Relaxed crystal structures

La2Rh3Ga5 (Ibam), relaxed in r2SCAN:
{"group": "Ibam", "cell": {"a": 10.197, "b": 12.787, "c": 5.802}, "sites": [["La", "8j", 0.2257, 0.3635, 0], ["Rh", "4a", 0, 0, 0.25], ["Rh", "8j", 0.0967, 0.6448, 0], ["Ga", "4b", 0.5, 0, 0.25], ["Ga", "8g", 0, 0.2089, 0.25], ["Ga", "8j", 0.1637, 0.0932, 0]]}

Cs2PdAg2 (R-3m), relaxed in r2SCAN:
{"group": "R-3m", "cell": {"a": 4.73, "c": 33.388}, "sites": [["Cs", "6c", 0, 0, 0.4228], ["Pd", "3a", 0, 0, 0], ["Ag", "6c", 0, 0, 0.3237]]}

Cs2PdAg2 (Immm), relaxed in r2SCAN:
{"group": "Immm", "cell": {"a": 4.952, "b": 5.578, "c": 11.473}, "sites": [["Cs", "4j", 0.5, 0, 0.3034], ["Pd", "2a", 0, 0, 0], ["Ag", "4h", 0, 0.2541, 0.5]]}

Zr2AgCd (P4mm), relaxed in r2SCAN:
{"group": "P4mm", "cell": {"a": 3.48, "c": 6.903}, "sites": [["Zr", "1a", 0, 0, 0], ["Zr", "1b", 0.5, 0.5, 0.2758], ["Ag", "1a", 0, 0, 0.5185], ["Cd", "1b", 0.5, 0.5, 0.7393]]}

LaHgSn2 (P4/mmm), relaxed in r2SCAN:
{"group": "P4/mmm", "cell": {"a": 4.8, "c": 4.691}, "sites": [["La", "1a", 0, 0, 0], ["Hg", "1c", 0.5, 0.5, 0], ["Sn", "2e", 0, 0.5, 0.5]]}
